Relaxed structures from a DFT study of a free-standing (010) film of 6 cation layers cut from monoclinic (P21/c) HfO2; with 1 HF taken up on each face per 26 Å² cell

They can include metastable forms, forms that only their symmetry keeps from distorting, and reference structures, such as a clean host or a free molecule. Many lattices were held, and may come from another functional. Learned potentials proposed many of the starting structures, and made any amorphous part.

A film (2 F, 2 H, 12 Hf and 24 O atoms), relaxed in r2SCAN+rVV10:
40
Lattice="5.0868 0 0 0.8486 5.1799 0 0 0 29.7" pbc="T T F"
H 1.447 3.936 7.005
F 3.235 2.402 7.166
O 3.077 5.04 7.318
O 0.788 3.32 7.377
Hf 1.688 1.523 8.238
Hf 4.153 3.775 8.488
O 4.938 1.678 9.06
O 2.71 2.735 9.668
O 2.302 0.168 9.757
O 5.424 4.322 10.076
Hf 3.895 1.098 10.734
Hf 2.071 4.122 11.178
O 0.52 0.846 11.785
O 3.225 2.511 12.182
O 3.664 5.099 12.332
O 0.941 3.438 12.731
Hf 1.677 1.52 13.341
Hf 4.288 3.679 13.769
O 5 1.742 14.364
O 2.292 0.108 14.824
O 2.716 2.698 14.874
O 5.424 4.332 15.335
Hf 3.864 1.089 15.929
Hf 2.101 4.111 16.358
O 0.517 0.848 16.968
O 3.24 2.51 17.367
O 3.649 5.101 17.517
O 0.945 3.436 17.914
Hf 1.647 1.532 18.521
Hf 4.321 3.688 18.965
O 5 1.733 19.622
O 2.727 2.758 19.942
O 2.286 0.146 20.031
O 5.364 4.268 20.639
Hf 3.73 1.186 21.211
Hf 2.113 4.114 21.46
O 0.366 0.731 22.321
O 2.655 2.451 22.381
F 3.661 4.993 22.534
H 1.023 1.347 22.695

A film (2 F, 2 H, 12 Hf and 24 O atoms), relaxed in r2SCAN+rVV10:
40
Lattice="5.0868 0 0 0.8486 5.1799 0 0 0 29.8" pbc="T T F"
H 2.267 4.436 7.02
F 3.302 2.332 7.262
O 3.012 5.012 7.302
O 0.831 3.329 7.557
Hf 1.649 1.624 8.316
Hf 4.277 3.685 8.584
O 4.944 1.678 9.218
O 2.316 0.142 9.774
O 2.698 2.706 9.764
O 5.413 4.295 10.208
Hf 3.853 1.07 10.844
Hf 2.083 4.122 11.249
O 0.521 0.844 11.861
O 3.222 2.51 12.273
O 3.657 5.098 12.414
O 0.946 3.444 12.821
Hf 1.661 1.525 13.424
Hf 4.287 3.676 13.855
O 4.991 1.742 14.448
O 2.286 0.108 14.905
O 2.71 2.698 14.963
O 5.416 4.332 15.424
Hf 3.853 1.09 16.016
Hf 2.095 4.112 16.442
O 0.512 0.853 17.049
O 3.234 2.512 17.454
O 3.642 5.103 17.601
O 0.939 3.44 18.001
Hf 1.639 1.535 18.606
Hf 4.313 3.69 19.05
O 4.992 1.734 19.707
O 2.72 2.76 20.028
O 2.279 0.147 20.115
O 5.356 4.269 20.725
Hf 3.722 1.188 21.297
Hf 2.106 4.115 21.546
O 0.358 0.734 22.406
O 2.647 2.453 22.467
F 3.653 4.995 22.619
H 1.016 1.349 22.78
